Relaxed point defects in Cs2In2SiSe6 (I4/mcm)

Each is one defect in a periodic cell, named by the atoms that it adds and removes. Nearby atoms may have rearranged, and its site needn't be the most stable one. Unless it was free, the lattice is the bulk crystal's, which may come from another functional.

One Se vacancy (Cs12In12Se35Si6, charge +2), relaxed in r2SCAN:
65
Lattice="4.4405 -4.4405 -9.8504 -4.4405 4.4405 -9.8504 17.762 8.881 0" pbc="T T T"
Se 14.623 7.348 -19.551
In 8.782 4.345 -18.185
Cs 17.722 8.812 -17.502
Se 9.974 2.976 -16.293
Se 7.415 5.535 -16.291
Se 5.693 1.245 -16.182
Se 12.039 7.601 -15.96
Si 8.74 4.3 -14.891
Si 4.398 -0.05 -14.795
Si 13.366 8.925 -14.66
Se 10.059 5.618 -13.557
Se 5.675 -1.349 -13.41
Se 3.101 1.225 -13.408
Se 7.48 3.037 -13.422
Se -1.343 3.095 -13.364
Se 18.754 5.435 -13.257
Se 14.662 7.637 -13.279
Se 12.079 10.223 -13.279
Cs 8.821 -0.077 -12.075
Cs 4.365 4.377 -12.079
Cs 0.031 -0.026 -11.901
Cs 13.272 4.66 -11.835
Cs 9.097 8.831 -11.837
In 8.804 4.359 -11.64
In 4.379 -0.072 -11.531
In -0.029 4.41 -11.532
In 13.322 8.881 -11.443
In 17.594 4.281 -11.287
Se 3.068 7.508 -10.233
Se 2.953 -1.498 -9.866
Se 5.795 1.347 -9.865
Se 1.38 2.99 -9.865
Se 10.412 3.163 -9.912
Se -1.446 5.815 -9.861
Se 7.605 5.97 -9.915
Se 14.737 1.42 -9.84
Se 11.791 7.352 -9.78
Se 16.225 5.75 -9.698
Se 14.627 10.185 -9.661
In 9.8 5.359 -8.76
In 4.366 -0.084 -8.2
In -0.051 4.383 -8.191
In 13.193 8.751 -8.062
In 17.729 4.41 -8.024
Cs 8.726 -0.073 -7.813
Cs 4.375 4.281 -7.815
Cs 17.698 8.836 -7.653
Cs 13.46 4.158 -7.593
Cs 8.595 9.024 -7.598
Se 10.741 6.306 -6.559
Se 5.66 -1.36 -6.318
Se 3.087 1.214 -6.323
Se -1.343 3.091 -6.317
Se 19.068 5.746 -6.244
Se 14.485 7.436 -6.217
Se 11.876 10.043 -6.219
Si 4.373 -0.071 -4.933
Si 13.105 8.665 -4.907
Si 10.119 5.683 -4.477
Se 10.598 3.613 -3.771
Se 8.05 6.161 -3.769
Se 5.688 1.247 -3.59
Se 11.766 7.326 -3.481
Cs -0.025 0.025 -2.051
In 9.01 4.57 -1.836

One Se vacancy (Cs12In12Se35Si6, charge -2), relaxed in r2SCAN:
65
Lattice="4.4405 -4.4405 -9.8504 -4.4405 4.4405 -9.8504 17.762 8.881 0" pbc="T T T"
In 8.83 4.39 -18.047
Cs 0.02 0.25 -17.648
Se 5.711 1.249 -16.176
Se 10.15 3.132 -16.175
Se 7.572 5.715 -16.177
Se 11.999 7.559 -16.144
Se 1.239 3.079 -16.02
Si 4.375 -0.086 -14.774
Si 8.864 4.427 -14.784
Si 13.305 8.863 -14.764
Se 3.061 1.211 -13.531
Se 7.569 3.136 -13.391
Se 10.164 5.726 -13.395
Se 19.019 5.705 -13.383
Se 14.617 7.594 -13.38
Se 12.038 10.178 -13.381
Se -1.348 3.121 -13.294
Cs 8.724 -0.112 -12.089
Cs 4.307 4.282 -12.126
Cs 13.308 4.44 -11.973
Cs 8.88 8.87 -11.974
Cs 0.236 0.015 -11.893
In 4.896 0.467 -11.458
In -0.01 4.443 -11.515
In 8.858 4.423 -11.53
In 17.735 4.416 -11.526
In 13.37 8.932 -11.511
Se 14.699 1.381 -9.858
Se 1.451 3.047 -9.863
Se 10.28 3.019 -9.859
Se 19.109 2.968 -9.853
Se 7.458 5.843 -9.855
Se 16.29 5.791 -9.851
Se 2.979 7.424 -9.856
Se 11.935 7.492 -9.851
Se 14.778 10.334 -9.852
Se 3.276 -1.169 -9.846
Se -1.392 5.893 -9.843
In 4.929 0.457 -8.253
In -0.003 4.425 -8.192
In 8.86 4.419 -8.184
In 17.737 4.415 -8.178
In 13.375 8.929 -8.19
Cs 0.271 0.007 -7.806
Cs 13.309 4.444 -7.736
Cs 8.882 8.868 -7.735
Cs 8.741 -0.132 -7.6
Cs 4.328 4.297 -7.641
Se -1.332 3.081 -6.422
Se 7.57 3.128 -6.324
Se 10.163 5.722 -6.316
Se 19.026 5.696 -6.319
Se 14.622 7.598 -6.32
Se 12.038 10.177 -6.324
Se 3.094 1.257 -6.198
Si 4.375 -0.051 -4.933
Si 8.861 4.421 -4.931
Si 13.306 8.866 -4.938
Se 1.239 3.064 -3.664
Se 11.999 7.559 -3.561
Se 5.702 1.281 -3.521
Se 10.149 3.129 -3.537
Se 7.568 5.71 -3.539
Cs 0.003 0.253 -2.032
In 8.828 4.389 -1.667

One Se vacancy (Cs12In12Se35Si6, charge +1, atomic moments summing to 0.6 μB), loosely relaxed in r2SCAN:
65
Lattice="4.4405 -4.4405 -9.8504 -4.4405 4.4405 -9.8504 17.762 8.881 0" pbc="T T T"
Se 14.692 7.405 -19.518
In 8.781 4.349 -18.174
Cs 17.712 8.767 -17.459
Se 9.98 2.968 -16.31
Se 7.405 5.547 -16.305
Se 5.714 1.264 -16.228
Se 12.084 7.634 -15.948
Si 8.712 4.274 -14.922
Si 4.438 -0.009 -14.804
Si 13.403 8.956 -14.633
Se 10.011 5.573 -13.572
Se 7.411 2.973 -13.533
Se 5.723 -1.297 -13.414
Se 3.149 1.28 -13.417
Se -1.329 3.107 -13.372
Se 18.81 5.49 -13.261
Se 14.705 7.673 -13.258
Se 12.118 10.257 -13.259
Cs 8.923 -0.019 -12.127
Cs 4.424 4.488 -12.123
Cs 0.061 -0.028 -11.89
Cs 13.259 4.66 -11.839
Cs 9.097 8.82 -11.841
In 8.707 4.265 -11.705
In 4.407 -0.034 -11.541
In -0.015 4.422 -11.544
In 13.345 8.899 -11.401
In 17.608 4.29 -11.293
Se 3.035 7.49 -10.177
Se 10.315 3.017 -10.062
Se 7.464 5.872 -10.057
Se 2.977 -1.468 -9.885
Se 5.815 1.371 -9.865
Se 1.383 2.993 -9.878
Se -1.444 5.815 -9.876
Se 14.736 1.427 -9.805
Se 11.812 7.371 -9.814
Se 16.287 5.811 -9.661
Se 14.639 10.194 -9.581
In 9.744 5.295 -8.886
In 4.38 -0.066 -8.21
In -0.051 4.382 -8.204
In 17.778 4.451 -8.011
In 13.164 8.725 -8.021
Cs 8.75 -0.056 -7.893
Cs 4.394 4.305 -7.889
Cs 13.443 4.188 -7.605
Cs 17.655 8.826 -7.61
Cs 8.629 8.994 -7.613
Se 10.594 6.151 -6.538
Se 5.671 -1.351 -6.334
Se 3.094 1.226 -6.334
Se -1.316 3.116 -6.298
Se 19.11 5.782 -6.212
Se 14.438 7.406 -6.161
Se 11.842 9.997 -6.163
Si 4.384 -0.062 -4.947
Si 13.097 8.659 -4.814
Si 10.046 5.609 -4.45
Se 10.543 3.547 -3.669
Se 7.982 6.113 -3.678
Se 5.7 1.257 -3.606
Se 11.789 7.35 -3.347
Cs -0.028 0.057 -2.041
In 8.983 4.561 -1.778

One Se vacancy (Cs12In12Se35Si6, charge -1, atomic moments summing to 0.6 μB), relaxed in r2SCAN:
65
Lattice="4.4405 -4.4405 -9.8504 -4.4405 4.4405 -9.8504 17.762 8.881 0" pbc="T T T"
In 8.852 4.415 -18.045
Cs 0.015 0.139 -17.602
Se 5.738 1.283 -16.162
Se 10.158 3.145 -16.169
Se 7.583 5.723 -16.169
Se 12.01 7.569 -16.141
Si 8.866 4.43 -14.78
Si 13.317 8.874 -14.769
Si 4.436 -0.019 -14.736
Se 5.732 -1.307 -13.415
Se 3.14 1.275 -13.422
Se 7.569 3.135 -13.4
Se -1.297 3.16 -13.383
Se 10.159 5.722 -13.388
Se 19.031 5.713 -13.374
Se 14.627 7.604 -13.382
Se 12.049 10.186 -13.382
Cs 4.358 4.373 -12.06
Cs 8.813 -0.068 -12.042
Cs 13.32 4.449 -11.976
Cs 8.888 8.883 -11.978
Cs 0.133 0.012 -11.94
In 8.858 4.423 -11.529
In 17.739 4.419 -11.519
In 0.001 4.45 -11.535
In 13.364 8.922 -11.513
In 4.657 0.212 -11.354
Se 14.713 1.395 -9.859
Se 10.25 2.991 -9.858
Se 19.114 2.965 -9.852
Se 1.436 3.052 -9.861
Se 7.427 5.815 -9.857
Se 16.288 5.794 -9.85
Se 2.995 7.44 -9.856
Se 11.933 7.491 -9.85
Se 14.776 10.332 -9.851
Se 3.027 -1.42 -9.848
Se -1.388 5.874 -9.847
In 4.672 0.212 -8.356
In 0.007 4.437 -8.174
In 8.857 4.42 -8.186
In 17.741 4.419 -8.184
In 13.365 8.922 -8.189
Cs 0.149 0.003 -7.762
Cs 8.824 -0.082 -7.659
Cs 4.369 4.384 -7.678
Cs 13.323 4.453 -7.73
Cs 8.891 8.882 -7.73
Se 5.736 -1.293 -6.28
Se 3.155 1.299 -6.3
Se -1.287 3.135 -6.33
Se 7.568 3.129 -6.317
Se 10.157 5.718 -6.325
Se 19.035 5.707 -6.327
Se 14.63 7.608 -6.319
Se 12.048 10.187 -6.321
Si 4.435 0.003 -4.972
Si 8.864 4.425 -4.935
Si 13.317 8.877 -4.933
Se 12.009 7.571 -3.563
Se 5.731 1.306 -3.541
Se 10.156 3.141 -3.545
Se 7.579 5.718 -3.546
Cs 0.003 0.136 -2.081
In 8.85 4.412 -1.67

One Si vacancy (Cs12In12Se36Si5, charge -4), loosely relaxed in r2SCAN:
65
Lattice="4.4405 -4.4405 -9.8504 -4.4405 4.4405 -9.8504 17.762 8.881 0" pbc="T T T"
In 8.745 4.31 -18.054
Cs 0.11 0.165 -17.678
Se 1.519 2.928 -16.356
Se 5.724 1.28 -16.219
Se 12.018 7.578 -16.182
Se 10.192 3.17 -16.139
Se 7.609 5.756 -16.136
Si 4.44 -0.003 -14.812
Si 8.919 4.479 -14.778
Si 13.307 8.868 -14.777
Se 5.71 -1.275 -13.403
Se 3.171 1.266 -13.4
Se 7.636 3.196 -13.374
Se 19.007 5.689 -13.379
Se 10.219 5.777 -13.376
Se 14.577 7.558 -13.397
Se 11.994 10.138 -13.397
Se -1.652 2.794 -12.871
Cs 8.745 -0.046 -11.966
Cs 0.132 0.051 -11.955
Cs 4.392 4.305 -11.965
Cs 13.323 4.441 -11.916
Cs 8.878 8.882 -11.915
In -0.004 4.442 -11.844
In 17.736 4.417 -11.513
In 8.912 4.469 -11.51
In 13.389 8.953 -11.529
In 4.446 -0.001 -11.431
Se 1.4 3.039 -9.951
Se -1.405 5.844 -9.953
Se 2.927 7.37 -9.961
Se 14.829 10.39 -9.959
Se 14.678 1.362 -9.858
Se 11.959 7.518 -9.861
Se 3.011 -1.43 -9.834
Se 5.879 1.434 -9.839
Se 19.12 2.977 -9.846
Se 10.351 3.083 -9.844
Se 16.297 5.802 -9.846
Se 7.527 5.907 -9.843
In -0.003 4.443 -8.325
In 8.856 4.411 -8.165
In 17.793 4.473 -8.168
In 13.451 9.009 -8.207
Cs 8.721 -0.114 -7.836
In 4.449 -0.004 -7.8
Cs 0.176 0.116 -7.825
Cs 4.327 4.273 -7.837
Cs 13.323 4.44 -7.745
Cs 8.879 8.88 -7.745
Se 2.946 1.507 -6.5
Se -1.285 3.157 -6.369
Se 7.593 3.15 -6.285
Se 10.188 5.744 -6.326
Se 19.052 5.732 -6.284
Se 14.593 7.568 -6.289
Se 12.006 10.15 -6.291
Si 8.895 4.453 -4.924
Si 13.283 8.843 -4.93
Se 10.203 3.182 -3.542
Se 7.622 5.765 -3.546
Se 11.986 7.546 -3.525
Se 6.089 1.65 -3.013
Cs 0.043 0.132 -2.102
In 8.806 4.371 -1.676

One Si vacancy (Cs12In12Se36Si5, charge -3, atomic moments summing to 0.6 μB), loosely relaxed in r2SCAN:
65
Lattice="4.4405 -4.4405 -9.8504 -4.4405 4.4405 -9.8504 17.762 8.881 0" pbc="T T T"
In 8.824 4.383 -18.035
Cs 0.083 0.118 -17.642
Se 5.724 1.285 -16.212
Se 12.015 7.574 -16.169
Se 10.192 3.171 -16.141
Se 7.613 5.755 -16.142
Si 4.44 0 -14.81
Si 8.908 4.47 -14.769
Si 13.313 8.873 -14.776
Se 5.716 -1.278 -13.41
Se 3.164 1.275 -13.408
Se 7.622 3.184 -13.377
Se 19.024 5.702 -13.385
Se 10.209 5.768 -13.377
Se 14.59 7.572 -13.392
Se 12.01 10.151 -13.394
Se -1.59 2.851 -12.967
Cs 8.784 -0.066 -11.946
Cs 0.095 0.068 -11.943
Cs 4.372 4.345 -11.946
Cs 13.324 4.439 -11.944
Cs 8.879 8.883 -11.942
In -0.002 4.445 -11.83
In 4.442 -0.001 -11.477
In 17.749 4.427 -11.518
In 8.902 4.46 -11.512
In 13.392 8.956 -11.522
Se 3.013 -1.435 -9.87
Se 5.876 1.432 -9.872
Se 14.7 1.378 -9.874
Se 1.417 3.023 -9.908
Se -1.423 5.864 -9.904
Se 11.937 7.498 -9.878
Se 19.127 2.982 -9.85
Se 10.344 3.077 -9.844
Se 16.304 5.806 -9.85
Se 7.52 5.901 -9.844
Se 2.98 7.423 -9.842
Se 14.774 10.336 -9.846
In -0.001 4.443 -8.315
In 8.872 4.429 -8.167
In 17.772 4.451 -8.173
In 13.373 8.934 -8.19
In 4.444 0.001 -7.994
Cs 8.765 -0.079 -7.794
Cs 0.125 0.085 -7.79
Cs 4.359 4.319 -7.793
Cs 13.322 4.44 -7.751
Cs 8.879 8.88 -7.749
Se 5.868 -1.422 -6.497
Se 3.028 1.417 -6.488
Se -1.285 3.158 -6.363
Se 7.596 3.155 -6.301
Se 10.189 5.746 -6.313
Se 19.047 5.725 -6.305
Se 14.591 7.569 -6.298
Se 12.008 10.15 -6.296
Si 8.889 4.447 -4.921
Si 13.296 8.855 -4.924
Se 10.189 3.168 -3.537
Se 7.611 5.749 -3.538
Se 11.999 7.557 -3.529
Se 6.031 1.593 -3.116
Cs 0.067 0.093 -2.096
In 8.803 4.362 -1.668

One In vacancy (Cs12In11Se36Si6, charge -3), loosely relaxed in r2SCAN:
65
Lattice="4.4405 -4.4405 -9.8504 -4.4405 4.4405 -9.8504 17.762 8.881 0" pbc="T T T"
In 8.823 4.38 -18.047
Cs 0.042 0.449 -17.676
Se 10.153 3.126 -16.188
Se 7.567 5.71 -16.188
Se 11.987 7.544 -16.166
Se 5.732 1.287 -16.109
Se 1.369 3.109 -15.93
Si 8.875 4.433 -14.795
Si 13.28 8.836 -14.772
Si 4.444 -0.005 -14.653
Se 7.585 3.143 -13.41
Se 10.157 5.715 -13.378
Se 19.062 5.739 -13.404
Se 14.575 7.554 -13.385
Se 11.998 10.131 -13.385
Se 5.716 -1.279 -13.291
Se 3.172 1.264 -13.287
Se -1.3 3.142 -13.31
Cs 8.789 -0.059 -12.068
Cs 0.096 0.062 -12.051
Cs 4.384 4.341 -12.069
Cs 13.321 4.438 -11.945
Cs 8.88 8.881 -11.945
In 0.004 4.446 -11.519
In 8.821 4.379 -11.512
In 17.822 4.501 -11.511
In 13.348 8.906 -11.511
In 4.448 -0.003 -11.241
Se 2.802 -1.643 -10.166
Se 6.091 1.647 -10.177
Se 2.995 7.435 -9.882
Se 14.768 10.324 -9.884
Se 14.713 1.393 -9.839
Se 1.402 3.04 -9.815
Se 19.12 2.97 -9.843
Se 10.353 3.082 -9.845
Se -1.4 5.841 -9.814
Se 16.293 5.8 -9.843
Se 7.524 5.909 -9.844
Se 11.929 7.486 -9.832
In 17.743 4.421 -8.183
In 8.902 4.458 -8.183
In 13.384 8.941 -8.194
In 0.002 4.44 -8.117
Cs 8.459 -0.031 -7.851
Cs 4.413 4.015 -7.851
Cs 0.452 0.036 -7.829
Cs 13.323 4.441 -7.733
Cs 8.884 8.88 -7.734
Se -1.288 3.148 -6.261
Se 7.636 3.192 -6.296
Se 19.009 5.683 -6.293
Se 10.217 5.774 -6.315
Se 14.641 7.614 -6.334
Se 12.057 10.2 -6.335
Se 3.123 1.351 -6.095
Si 4.458 0.008 -4.98
Si 8.923 4.48 -4.923
Si 13.332 8.892 -4.942
Se 10.204 3.186 -3.535
Se 7.627 5.764 -3.538
Se 12.048 7.609 -3.528
Se 5.756 1.319 -3.447
Cs 0.064 0.087 -2.201
In 8.849 4.411 -1.663

One In vacancy (Cs12In11Se36Si6, charge -2, atomic moments summing to 0.6 μB), loosely relaxed in r2SCAN:
65
Lattice="4.4405 -4.4405 -9.8504 -4.4405 4.4405 -9.8504 17.762 8.881 0" pbc="T T T"
In 8.832 4.39 -18.061
Cs 0.003 0.289 -17.679
Se 10.144 3.118 -16.202
Se 7.56 5.702 -16.201
Se 11.997 7.551 -16.174
Se 5.739 1.294 -16.097
Si 8.87 4.428 -14.808
Si 13.289 8.843 -14.78
Si 4.438 -0.001 -14.663
Se 7.585 3.143 -13.417
Se 10.159 5.715 -13.403
Se 19.062 5.744 -13.412
Se 14.585 7.562 -13.395
Se 12.008 10.142 -13.396
Se 5.721 -1.284 -13.318
Se 3.151 1.284 -13.324
Se -1.297 3.147 -13.242
Cs 0.085 0.008 -12.007
Cs 8.789 -0.007 -12.016
Cs 4.44 4.35 -12.02
Cs 13.324 4.439 -11.955
Cs 8.883 8.883 -11.958
In 8.837 4.394 -11.53
In 17.811 4.491 -11.526
In 13.344 8.9 -11.524
In 0.005 4.442 -11.406
In 4.439 0.003 -11.226
Se 2.82 -1.616 -10.139
Se 6.062 1.622 -10.146
Se 14.716 1.395 -9.853
Se 19.137 2.986 -9.856
Se 10.34 3.07 -9.858
Se 16.307 5.813 -9.852
Se 7.514 5.899 -9.858
Se 2.996 7.435 -9.894
Se 14.767 10.327 -9.894
Se 1.422 3.023 -9.764
Se -1.409 5.856 -9.76
Se 11.927 7.486 -9.843
In 17.744 4.418 -8.193
In 8.91 4.47 -8.198
In 13.375 8.935 -8.206
In 0.006 4.437 -8.084
Cs 0.292 -0.002 -7.823
Cs 8.603 0.003 -7.839
Cs 4.445 4.161 -7.835
Cs 13.328 4.444 -7.732
Cs 8.885 8.883 -7.734
Se 3.294 1.163 -6.271
Se 7.633 3.19 -6.317
Se 19.018 5.691 -6.307
Se 10.215 5.771 -6.323
Se 14.648 7.625 -6.346
Se 12.063 10.209 -6.348
Se 5.649 -1.194 -6.227
Se -1.295 3.141 -6.25
Si 13.337 8.899 -4.953
Si 8.919 4.475 -4.935
Si 4.455 -0.003 -4.785
Se 10.197 3.174 -3.551
Se 7.616 5.751 -3.551
Se 12.049 7.611 -3.549
Se 5.743 1.306 -3.387
Cs 0.005 0.089 -2.158
In 8.858 4.415 -1.679

One interstitial Se atom (Cs12In12Se37Si6, charge -2), loosely relaxed in r2SCAN:
67
Lattice="4.4405 -4.4405 -9.8504 -4.4405 4.4405 -9.8504 17.762 8.881 0" pbc="T T T"
In 8.89 4.342 -17.985
Cs 0.029 0.081 -17.682
Se 7.576 5.668 -16.174
Se 12.265 7.61 -16.15
Se 5.769 1.144 -16.144
Se 10.162 3.078 -16.102
Se 16.537 5.947 -16.107
Si 4.375 -0.06 -14.788
Si 13.465 9.056 -14.829
Si 8.836 4.385 -14.737
Se 5.59 -1.358 -13.36
Se 3.1 1.285 -13.442
Se 7.562 3.128 -13.353
Se 10.125 5.66 -13.394
Se 19.155 5.859 -13.374
Se -1.377 3.113 -13.345
Se 14.735 7.885 -13.348
Cs 8.815 -0.157 -12.207
Cs 13.419 4.529 -12.156
Cs 0.039 0.036 -11.911
Cs 4.517 4.391 -11.875
Cs 8.919 8.748 -11.938
In 17.855 4.497 -11.554
In 13.484 9.379 -11.56
In 4.303 -0.017 -11.505
In -0.019 4.37 -11.494
In 9 4.317 -11.332
Se 19.253 3.043 -9.905
Se 16.398 5.858 -9.877
Se 12.089 7.96 -9.941
Se 15.063 10.715 -9.862
Se 2.873 -1.471 -9.85
Se 5.765 1.302 -9.84
Se 14.781 1.333 -9.769
Se 9.274 2.165 -9.782
Se 1.446 2.984 -9.844
Se 7.284 5.676 -9.774
Se -1.355 5.876 -9.842
Se 3.021 7.341 -9.768
Se 11.002 5.211 -9.736
In 13.468 9.327 -8.257
In 4.302 -0.024 -8.184
In 8.983 4.296 -8.2
In -0.003 4.386 -8.193
In 17.872 4.476 -8.23
Cs 0.025 0.043 -7.79
Cs 8.943 8.616 -7.785
Cs 4.531 4.392 -7.711
Cs 8.818 -0.139 -7.354
Cs 13.44 4.44 -7.415
Se -1.364 3.122 -6.352
Se 19.186 5.856 -6.437
Se 14.685 7.85 -6.439
Se 5.581 -1.367 -6.326
Se 3.095 1.277 -6.249
Se 7.543 3.132 -6.181
Se 10.132 5.633 -6.145
Si 13.426 9.049 -4.967
Si 4.369 -0.064 -4.899
Si 8.827 4.386 -4.797
Se 16.569 5.985 -3.736
Se 12.203 7.648 -3.618
Se 5.757 1.138 -3.533
Se 10.138 3.072 -3.429
Se 7.575 5.686 -3.364
Cs -0.001 0.093 -2.05
In 8.877 4.358 -1.55

One interstitial Se atom (Cs12In12Se37Si6, charge -1, atomic moments summing to 0.6 μB), loosely relaxed in r2SCAN:
67
Lattice="4.4405 -4.4405 -9.8504 -4.4405 4.4405 -9.8504 17.762 8.881 0" pbc="T T T"
In 8.886 4.351 -17.988
Cs 0.027 0.037 -17.654
Se 5.761 1.205 -16.151
Se 7.547 5.664 -16.181
Se 12.256 7.569 -16.164
Se 10.144 3.089 -16.085
Se 16.505 5.859 -16.107
Si 4.409 -0.034 -14.781
Si 13.451 8.994 -14.823
Si 8.818 4.407 -14.742
Se 5.649 -1.339 -13.373
Se 3.144 1.297 -13.411
Se -1.359 3.119 -13.355
Se 10.114 5.717 -13.414
Se 19.136 5.831 -13.386
Se 14.724 7.802 -13.352
Se 7.548 3.163 -13.328
Cs 13.471 4.479 -12.271
Cs 8.818 -0.104 -12.107
Cs 8.874 8.826 -11.951
Cs 0.052 0.038 -11.926
Cs 4.471 4.421 -11.879
In 13.409 9.203 -11.566
In 4.377 -0.011 -11.508
In -0.024 4.393 -11.5
In 17.854 4.486 -11.543
In 8.95 4.434 -11.4
Se 2.944 -1.446 -9.853
Se 19.259 3.04 -9.894
Se 16.402 5.852 -9.87
Se 11.943 7.855 -9.908
Se 14.904 10.555 -9.872
Se 5.804 1.349 -9.83
Se 14.774 1.337 -9.775
Se 9.597 2.397 -9.781
Se 1.415 2.992 -9.842
Se 11.125 5.082 -9.777
Se 7.341 5.772 -9.784
Se -1.396 5.854 -9.84
Se 3.018 7.362 -9.782
In 4.366 -0.028 -8.174
In -0.002 4.411 -8.182
In 8.937 4.417 -8.162
In 17.869 4.469 -8.224
In 13.399 9.17 -8.219
Cs 0.034 0.04 -7.781
Cs 4.487 4.411 -7.72
Cs 8.888 8.746 -7.734
Cs 8.8 -0.094 -7.472
Cs 13.48 4.402 -7.324
Se 19.165 5.824 -6.398
Se 14.685 7.779 -6.41
Se 5.623 -1.363 -6.306
Se 3.125 1.277 -6.274
Se -1.335 3.135 -6.328
Se 7.535 3.167 -6.222
Se 10.124 5.692 -6.163
Si 4.388 -0.051 -4.9
Si 13.415 8.994 -4.95
Si 8.818 4.412 -4.817
Se 16.528 5.875 -3.695
Se 12.204 7.601 -3.59
Se 5.739 1.19 -3.528
Se 10.134 3.094 -3.468
Se 7.563 5.69 -3.38
Cs 0.002 0.056 -2.084
In 8.882 4.368 -1.567

One interstitial Cs atom (Cs13In12Se36Si6, charge +1), loosely relaxed in r2SCAN:
67
Lattice="4.4405 -4.4405 -9.8504 -4.4405 4.4405 -9.8504 17.762 8.881 0" pbc="T T T"
In 8.94 4.333 -18.064
Cs -0.014 0.043 -17.547
Se 7.567 5.662 -16.294
Se 5.7 1.302 -16.162
Se 12.103 7.541 -16.209
Se 10.218 3.173 -16.095
Se 16.322 5.724 -16.067
Si 4.4 0.01 -14.779
Si 8.812 4.452 -14.8
Si 13.289 8.893 -14.763
Cs 13.27 4.444 -14.112
Se 7.499 3.144 -13.462
Se 5.676 -1.283 -13.389
Se 3.112 1.295 -13.392
Se -1.328 3.17 -13.366
Se 9.994 5.808 -13.356
Se 19.045 5.755 -13.438
Se 14.539 7.684 -13.275
Cs 8.791 -0.03 -11.982
Cs -0.009 0.058 -11.966
Cs 4.371 4.414 -11.999
Cs 8.829 8.884 -11.724
In 4.394 0.009 -11.51
In 8.704 4.407 -11.535
In -0.027 4.465 -11.505
In 17.841 4.492 -11.509
In 13.165 9.002 -11.502
Se 14.828 1.273 -9.876
Se 10.047 2.936 -9.877
Se 7.322 5.846 -9.865
Se 3.075 7.377 -9.868
Se 2.98 -1.41 -9.839
Se 5.815 1.429 -9.847
Se 1.381 3.038 -9.845
Se 19.22 3.047 -9.84
Cs 13.277 4.454 -9.751
Se -1.446 5.877 -9.844
Se 16.514 5.972 -9.845
Se 11.705 7.628 -9.843
Se 14.588 10.392 -9.84
In 4.399 0.014 -8.175
In 8.708 4.395 -8.207
In -0.031 4.458 -8.183
In 17.843 4.497 -8.176
In 13.162 9.001 -8.181
Cs 8.821 8.9 -7.963
Cs 8.803 -0.042 -7.74
Cs -0.007 0.057 -7.717
Cs 4.367 4.419 -7.718
Se 10.002 5.793 -6.384
Se 14.538 7.677 -6.412
Se 5.684 -1.273 -6.295
Se 3.117 1.303 -6.296
Se 7.507 3.123 -6.284
Se -1.333 3.164 -6.323
Se 19.045 5.763 -6.248
Cs 13.269 4.451 -5.545
Si 4.404 0.019 -4.907
Si 8.815 4.435 -4.946
Si 13.289 8.885 -4.921
Se 10.216 3.161 -3.64
Se 16.325 5.729 -3.613
Se 5.704 1.312 -3.526
Se 7.559 5.641 -3.461
Se 12.108 7.529 -3.476
Cs -0.014 0.041 -2.127
In 8.932 4.332 -1.682

One interstitial Si atom (Cs12In12Se36Si7, charge +4), loosely relaxed in r2SCAN:
67
Lattice="4.4405 -4.4405 -9.8504 -4.4405 4.4405 -9.8504 17.762 8.881 0" pbc="T T T"
In 8.889 4.406 -18.216
Cs 17.809 8.741 -17.37
Se 10.117 3.072 -16.302
Se 7.55 5.645 -16.313
Se 5.779 1.322 -16.084
Se 12.209 7.726 -16.124
Se 1.287 3.105 -15.954
Si 8.874 4.405 -14.947
Si 13.541 9.069 -14.886
Si 4.524 0.073 -14.663
Se 10.233 5.767 -13.616
Se 18.955 5.609 -13.476
Se 14.886 7.808 -13.481
Se 7.633 3.17 -13.394
Se 5.877 -1.171 -13.279
Se 3.286 1.427 -13.275
Se -1.349 3.058 -13.189
Cs 13.467 4.645 -12.198
Cs 9.112 9.002 -12.19
Cs 9.057 -0.036 -12.146
Cs 4.435 4.59 -12.131
Cs 0.277 -0.059 -11.86
In 9.013 4.549 -11.762
In 13.918 9.449 -11.817
In 4.548 0.093 -11.485
In 17.728 4.381 -11.523
In -0.047 4.364 -11.326
Se 3.1 7.508 -10.125
Se 14.787 1.418 -9.983
Se 19.234 3.041 -9.875
Se 16.384 5.883 -9.873
Se 11.467 6.992 -9.754
Se 3.254 -1.211 -9.727
Se 1.378 2.949 -9.679
Se -1.463 5.795 -9.688
Se 6.037 1.571 -9.628
Se 10.311 3.369 -9.646
Se 7.841 5.846 -9.645
Se 14.541 10.08 -9.516
Si 10.024 5.55 -8.775
In 7.743 3.28 -8.707
In 17.894 4.546 -8.241
In 13.001 8.527 -8.097
In -0.031 4.389 -8.037
In 4.523 0.057 -7.903
Cs 8.879 -0.291 -7.655
Cs 13.609 4.215 -7.746
Cs 8.696 9.139 -7.748
Cs 4.172 4.406 -7.64
Cs 17.636 8.913 -7.508
Se 10.274 5.803 -6.548
Se 19.235 5.891 -6.441
Se 14.42 7.355 -6.286
Se 11.827 9.95 -6.289
Se 7.487 3.022 -6.208
Se 3.13 1.255 -6.098
Se -1.253 3.177 -6.076
Si 8.926 4.452 -5.128
Si 13.181 8.713 -4.899
Si 4.392 -0.08 -4.716
Se 10.326 3.266 -3.804
Se 7.743 5.85 -3.8
Se 16.713 5.967 -3.63
Se 11.929 7.458 -3.462
Se 5.683 1.209 -3.349
Cs -0.032 0.248 -2.018
In 8.999 4.519 -1.889
